Relaxed crystal structures

P4S9 (P21/c), relaxed in r2SCAN+rVV10:
{"group": "P2_1/c", "cell": {"a": 8.568, "b": 12.568, "c": 13.14, "beta": 113.52}, "sites": [["P", "4e", 0.0066, 0.235, 0.4891], ["P", "4e", 0.2037, 0.0902, 0.8779], ["P", "4e", 0.327, 0.1029, 0.1608], ["P", "4e", 0.4225, 0.1875, 0.5229], ["S", "4e", 0.0298, 0.6637, 0.6463], ["S", "4e", 0.0925, 0.1751, 0.1362], ["S", "4e", 0.1706, -0.0024, 0.7554], ["S", "4e", 0.1844, 0.1183, 0.4975], ["S", "4e", 0.2075, 0.6713, 0.0304], ["S", "4e", 0.2894, 0.0006, 0.0262], ["S", "4e", 0.3858, 0.2052, 0.8909], ["S", "4e", 0.3986, 0.0202, 0.2952], ["S", "4e", 0.4946, 0.7206, 0.3296]]}

(NH4)2S5 (P21/c), relaxed in r2SCAN+rVV10:
{"group": "P2_1/c", "cell": {"a": 5.317, "b": 16.006, "c": 9.31, "beta": 105.01}, "sites": [["N", "4e", 0.1462, 0.026, 0.2162], ["N", "4e", 0.2444, 0.1664, 0.5914], ["H", "4e", 0.022, 0.045, 0.2788], ["H", "4e", 0.0812, 0.5315, 0.6712], ["H", "4e", 0.0864, 0.1289, 0.5376], ["H", "4e", 0.1396, 0.0686, 0.131], ["H", "4e", 0.2259, 0.2252, 0.5429], ["H", "4e", 0.2397, 0.1706, 0.7021], ["H", "4e", 0.3351, 0.023, 0.2834], ["H", "4e", 0.4144, 0.1394, 0.5825], ["S", "4e", 0.1755, 0.1459, 0.9291], ["S", "4e", 0.2451, 0.6977, 0.3526], ["S", "4e", 0.2736, 0.5683, 0.073], ["S", "4e", 0.3898, 0.6825, 0.1702], ["S", "4e", 0.4377, 0.6113, 0.5098]]}
